Relaxed surfaces of Hf3Zn11 (Cmmm)

Miller indices refer to the conventional cell with roughly a = 4.0 Å, b = 26.9 Å, c = 4.0 Å. A slab's termination, or an adsorbate's site, needn't be the most stable one. Unless it was free, the lattice is the bulk crystal's, which may come from another functional.

A (010) slab with H added as an adsorbate (1 H, 6 Hf and 22 Zn atoms), relaxed in RPBE with the first 20 atoms held:
29
Lattice="4.094 4.1574 0 -4.094 4.1574 0 0 0 27.1505" pbc="T T F"
Zn 0 0 6.382
Zn -2.047 2.079 6.4
Zn 2.047 2.079 6.4
Zn 0 4.157 6.382
Hf -2.047 4.157 8.281
Hf 2.047 4.157 8.281
Zn 0 2.079 8.412
Zn 0 6.236 8.412
Zn 0 0 10.322
Zn -2.047 2.079 10.323
Zn 2.047 2.079 10.323
Zn 0 4.157 10.322
Zn 0 2.079 12.325
Hf -2.047 4.157 12.325
Hf 2.047 4.157 12.325
Zn 0 6.236 12.325
Zn 0 0 14.328
Zn -2.047 2.079 14.327
Zn 2.047 2.079 14.327
Zn 0 4.157 14.328
Zn -0.015 6.224 16.176
Zn 0.03 2.104 16.28
Hf 2.063 4.178 16.298
Hf -2.081 4.116 16.457
Zn 3.962 4.22 18.216
Zn 0.083 4.26 18.205
Zn 2.111 6.099 18.193
Zn -1.952 6.313 18.182
H -2.496 3.656 18.443

A (010) slab with H added as an adsorbate (1 H, 6 Hf and 22 Zn atoms), relaxed in RPBE with the first 20 atoms held:
29
Lattice="4.094 4.1574 0 -4.094 4.1574 0 0 0 27.1505" pbc="T T F"
Zn 0 0 6.382
Zn -2.047 2.079 6.4
Zn 2.047 2.079 6.4
Zn 0 4.157 6.382
Hf -2.047 4.157 8.281
Hf 2.047 4.157 8.281
Zn 0 2.079 8.412
Zn 0 6.236 8.412
Zn 0 0 10.322
Zn -2.047 2.079 10.323
Zn 2.047 2.079 10.323
Zn 0 4.157 10.322
Zn 0 2.079 12.325
Hf -2.047 4.157 12.325
Hf 2.047 4.157 12.325
Zn 0 6.236 12.325
Zn 0 0 14.328
Zn -2.047 2.079 14.327
Zn 2.047 2.079 14.327
Zn 0 4.157 14.328
Zn -0.022 2.105 16.218
Zn 0.018 6.21 16.224
Hf -2.093 4.199 16.334
Hf 2.097 4.114 16.424
Zn -2.096 2.16 18.245
Zn -0.075 4.22 18.26
Zn -0.063 0.257 18.49
Zn 1.781 2.163 18.471
H 0.633 1.446 19.637

A (010) slab with H added as an adsorbate (1 H, 6 Hf and 22 Zn atoms), relaxed in RPBE with the first 20 atoms held:
29
Lattice="4.094 4.1574 0 -4.094 4.1574 0 0 0 27.1505" pbc="T T F"
Zn 0 0 6.382
Zn -2.047 2.079 6.4
Zn 2.047 2.079 6.4
Zn 0 4.157 6.382
Hf -2.047 4.157 8.281
Hf 2.047 4.157 8.281
Zn 0 2.079 8.412
Zn 0 6.236 8.412
Zn 0 0 10.322
Zn -2.047 2.079 10.323
Zn 2.047 2.079 10.323
Zn 0 4.157 10.322
Zn 0 2.079 12.325
Hf -2.047 4.157 12.325
Hf 2.047 4.157 12.325
Zn 0 6.236 12.325
Zn 0 0 14.328
Zn -2.047 2.079 14.327
Zn 2.047 2.079 14.327
Zn 0 4.157 14.328
Zn 0 2.079 16.237
Zn 0 6.236 16.237
Hf 2.047 4.157 16.332
Hf -2.047 4.157 16.412
Zn 2.047 2.159 18.185
Zn 0.082 4.157 18.206
Zn 4.012 4.157 18.206
Zn 2.047 6.156 18.185
H -2.047 4.157 18.478

A (010) slab (6 Hf and 22 Zn atoms), relaxed in RPBE with the first 20 atoms held:
28
Lattice="4.094 4.1574 0 -4.094 4.1574 0 0 0 27.1505" pbc="T T F"
Zn 0 0 6.382
Zn -2.047 2.079 6.4
Zn 2.047 2.079 6.4
Zn 0 4.157 6.382
Hf -2.047 4.157 8.281
Hf 2.047 4.157 8.281
Zn 0 2.079 8.412
Zn 0 6.236 8.412
Zn 0 0 10.322
Zn -2.047 2.079 10.323
Zn 2.047 2.079 10.323
Zn 0 4.157 10.322
Zn 0 2.079 12.325
Hf -2.047 4.157 12.325
Hf 2.047 4.157 12.325
Zn 0 6.236 12.325
Zn 0 0 14.328
Zn -2.047 2.079 14.327
Zn 2.047 2.079 14.327
Zn 0 4.157 14.328
Zn 0 2.079 16.242
Zn -0.001 6.238 16.254
Hf -2.047 4.158 16.367
Hf 2.046 4.159 16.366
Zn -2.042 6.238 18.243
Zn 2.041 6.236 18.244
Zn -0.002 0.011 18.262
Zn 0.001 4.148 18.262

A (010) slab with N added as an adsorbate (6 Hf, 1 N and 22 Zn atoms), relaxed in RPBE with the first 20 atoms held:
29
Lattice="4.094 4.1574 0 -4.094 4.1574 0 0 0 27.1505" pbc="T T F"
Zn 0 0 6.382
Zn -2.047 2.079 6.4
Zn 2.047 2.079 6.4
Zn 0 4.157 6.382
Hf -2.047 4.157 8.281
Hf 2.047 4.157 8.281
Zn 0 2.079 8.412
Zn 0 6.236 8.412
Zn 0 0 10.322
Zn -2.047 2.079 10.323
Zn 2.047 2.079 10.323
Zn 0 4.157 10.322
Zn 0 2.079 12.325
Hf -2.047 4.157 12.325
Hf 2.047 4.157 12.325
Zn 0 6.236 12.325
Zn 0 0 14.328
Zn -2.047 2.079 14.327
Zn 2.047 2.079 14.327
Zn 0 4.157 14.328
Zn -0.001 2.079 16.207
Zn -0.001 6.236 16.207
Hf -2.049 4.157 16.362
Hf 2.046 4.157 16.448
Zn 2.047 2.155 18.317
Zn 0.078 4.157 18.345
Zn 4.013 4.157 18.347
Zn 2.047 6.16 18.317
N -2.05 4.157 18.453

A (010) slab with N added as an adsorbate (6 Hf, 1 N and 22 Zn atoms), relaxed in RPBE with the first 20 atoms held:
29
Lattice="4.094 4.1574 0 -4.094 4.1574 0 0 0 27.1505" pbc="T T F"
Zn 0 0 6.382
Zn -2.047 2.079 6.4
Zn 2.047 2.079 6.4
Zn 0 4.157 6.382
Hf -2.047 4.157 8.281
Hf 2.047 4.157 8.281
Zn 0 2.079 8.412
Zn 0 6.236 8.412
Zn 0 0 10.322
Zn -2.047 2.079 10.323
Zn 2.047 2.079 10.323
Zn 0 4.157 10.322
Zn 0 2.079 12.325
Hf -2.047 4.157 12.325
Hf 2.047 4.157 12.325
Zn 0 6.236 12.325
Zn 0 0 14.328
Zn -2.047 2.079 14.327
Zn 2.047 2.079 14.327
Zn 0 4.157 14.328
Zn 0 2.4 16.136
Zn 0 5.969 16.106
Hf -2.417 4.187 16.574
Hf 2.417 4.187 16.574
N 0 0.519 17.787
Zn 0 4.349 18.345
Zn -1.507 2.207 18.527
Zn 1.507 2.207 18.527
Zn 0 6.884 18.771
